Relaxed crystal structures

Ba2Hf3S8 (C2/m), relaxed in r2SCAN+rVV10:
{"group": "C2/m", "cell": {"a": 14.876, "b": 7.57, "c": 6.53, "beta": 108.08}, "sites": [["Ba", "4i", 0.2631, 0, 0.8274], ["Hf", "2a", 0, 0, 0], ["Hf", "4h", 0, 0.2617, 0.5], ["S", "4i", 0.0983, 0, 0.3969], ["S", "4i", 0.3909, 0, 0.5355], ["S", "8j", 0.0987, 0.2317, 0.8921]]}
